Relaxed structures: Fd-3m MgAl2O4(100) on Fd-3m Si(100)

1 cell of MgAl2O4(100) on 2 of Si(100), with [01-1] along [001]; the film is strained by −4.7% and −4.7% in the plane and +5.0% along its normal. The learned potential PET-MAD placed the film on the substrate, for up to three pairs of terminations. DFT then relaxed up to 6 Å on each side of the interface, with the rest of the substrate held and the rest of the film rigid, and the same atoms of each slab alone.

The interface (18 Al, 4 H, 9 Mg, 36 O and 34 Si atoms), relaxed in r2SCAN+rVV10:
101
Lattice="3.8403 3.8403 0 -3.8403 3.8403 0 0 0 57.6" pbc="T T F"
H -1.917 5.5 6.984
H 1.923 5.5 6.984
H -1.926 3.691 8.134
H 1.915 3.691 8.134
Si -1.92 2.223 8.358
Si 1.92 2.223 8.358
Si -0.001 1.895 9.649
Si -0.001 5.736 9.649
Si 0 3.818 11.005
Si 0 7.658 11.005
Si -1.921 3.842 12.362
Si 1.92 3.842 12.362
Si -1.92 1.92 13.716
Si 1.92 1.92 13.716
Si 0 1.92 15.074
Si 0 5.76 15.074
Si 0 0 16.432
Si 0 3.84 16.432
Si -1.92 3.84 17.789
Si 1.92 3.84 17.789
Si -1.92 1.92 19.147
Si 1.92 1.92 19.147
Si 0 1.92 20.505
Si 0 5.76 20.505
Si 0 0 21.863
Si 0 3.84 21.863
Si -1.92 3.84 23.22
Si 1.92 3.84 23.22
Si -1.92 1.92 24.578
Si 1.92 1.92 24.578
Si -0.004 5.76 25.898
Si 0.006 1.923 25.977
Si 0.087 3.901 27.296
Si -0.044 7.622 27.299
Si -1.896 3.864 28.512
Si 1.949 3.867 28.809
Si 1.312 1.819 29.9
Si -1.531 2.146 30.087
O 0.895 5.839 31.085
Al -0.646 4.979 31.217
O -0.824 3.197 31.317
Mg -3.349 3.96 32.023
O 1.278 3.278 33.098
O -0.488 4.989 33.052
Al -0.508 3.07 33.208
O -0.599 1.218 33.305
Al 1.37 5.032 33.358
O -2.398 3.053 33.476
Mg -1.528 6.055 34.274
O -0.571 3.019 35.18
O 1.488 5.103 35.229
Al -0.5 1.185 35.379
Al -2.425 3.127 35.374
O -2.489 4.975 35.54
O -0.446 7.019 35.543
Mg 0.435 4.06 36.43
O -0.435 1.132 37.323
O -2.495 3.185 37.322
Al -2.425 5.039 37.493
Al -0.505 6.958 37.492
O 1.485 3.053 37.663
O -0.575 5.105 37.663
Mg -1.467 2.157 38.55
O -2.36 5.107 39.44
O -0.573 6.888 39.439
Al 1.414 3.117 39.609
Al -0.507 5.037 39.61
O -0.44 3.186 39.778
O 1.347 4.968 39.779
Mg -3.387 4.077 40.668
O 1.345 3.185 41.555
O -0.435 4.972 41.556
Al -0.505 3.118 41.725
Al 1.415 5.039 41.726
O -0.575 1.265 41.896
O -2.355 3.053 41.896
Mg -1.467 5.997 42.783
O -0.573 3.048 43.672
O 1.48 5.107 43.673
Al -0.507 1.196 43.843
Al -2.427 3.117 43.842
O -2.493 4.968 44.012
O -0.44 7.027 44.011
Mg 0.488 4.034 44.898
O -0.444 1.136 45.795
O -2.494 3.178 45.789
Al -0.512 6.981 45.929
Al -2.424 5.038 45.964
O -0.522 5.139 46.076
O 1.522 3.038 46.15
Mg -1.568 2.049 47.054
O -2.318 5.008 47.826
Al -0.433 4.999 47.893
O -0.538 3.198 48.223
O -0.558 6.811 48.158
Al 1.412 2.976 48.292
O 1.304 4.802 48.322
Mg -3.184 4.094 49.363
O 0.872 2.208 50.016
Al -0.713 2.804 49.978
O -2.163 3.173 50.644

The strained slab of Fd-3m MgAl2O4(100) alone (18 Al, 9 Mg and 36 O atoms), relaxed in r2SCAN+rVV10:
63
Lattice="3.8403 3.8403 0 -3.8403 3.8403 0 0 0 33.6" pbc="T T F"
O -0.441 6.679 6.815
O -1.4 3.64 7.446
Al -0.802 5.222 7.461
Mg -3.369 3.869 8.084
O 1.176 3.225 9.135
Al -0.649 3.111 9.162
O -0.427 5.062 9.231
O -0.653 1.241 9.307
O -2.455 3.007 9.634
Al 1.375 4.96 9.568
Mg -1.573 6.096 10.397
O -0.588 3.006 11.312
O 1.512 5.051 11.388
Al -0.483 1.2 11.533
Al -2.425 3.113 11.498
O -2.485 4.973 11.667
O -0.446 7.02 11.675
Mg 0.411 4.036 12.567
O -0.434 1.127 13.459
O -2.494 3.18 13.458
Al -2.424 5.034 13.629
Al -0.504 6.954 13.628
O 1.487 3.048 13.799
O -0.573 5.1 13.799
Mg -1.465 2.152 14.686
O -2.358 5.103 15.576
O -0.571 6.883 15.575
Al 1.415 3.113 15.745
Al -0.505 5.032 15.746
O -0.438 3.182 15.914
O 1.349 4.963 15.915
Mg -3.385 4.072 16.804
O 1.347 3.18 17.691
O -0.434 4.968 17.692
Al -0.504 3.113 17.861
Al 1.417 5.034 17.862
O -0.573 1.26 18.032
O -2.353 3.048 18.032
Mg -1.465 5.992 18.919
O -0.571 3.043 19.808
O 1.482 5.103 19.809
Al -0.505 1.192 19.979
Al -2.425 3.112 19.978
O -2.491 4.963 20.148
O -0.438 7.022 20.147
Mg 0.49 4.029 21.034
O -0.442 1.131 21.931
O -2.493 3.174 21.925
Al -2.422 5.033 22.1
Al -0.51 6.976 22.065
O -0.52 5.134 22.212
O 1.523 3.033 22.286
Mg -1.567 2.045 23.19
O -2.317 5.004 23.962
Al -0.432 4.995 24.029
O -0.556 6.806 24.294
Al 1.414 2.971 24.428
O -0.536 3.193 24.359
O 1.306 4.797 24.458
Mg -3.182 4.089 25.499
Al -0.712 2.799 26.114
O 0.874 2.203 26.152
O -2.162 3.168 26.78
